Relaxed structures: Ag3In with Sn on 2 of 5 In sites

The cell and atoms relaxed within their starting symmetry. The learned potential PET-MAD chose the sites of any additives.

The crystal (Ag15In3Sn2), relaxed in r2SCAN:
{"group": "C2/m", "cell": {"a": 17.931, "b": 5.915, "c": 7.281, "beta": 106.08}, "sites": [["Ag", "2a", 0, 0, 0], ["Ag", "4f", 0.25, 0.25, 0.5], ["Ag", "4i", 0.0994, 0.5, 0.3955], ["Ag", "4i", 0.1997, 0, 0.7968], ["Ag", "8j", 0.0497, 0.2495, 0.6986], ["Ag", "8j", 0.1491, 0.2495, 0.0988], ["In", "2b", 0, 0.5, 0], ["In", "4i", 0.0992, 0, 0.3975], ["Sn", "4i", 0.1997, 0.5, 0.7973]]}
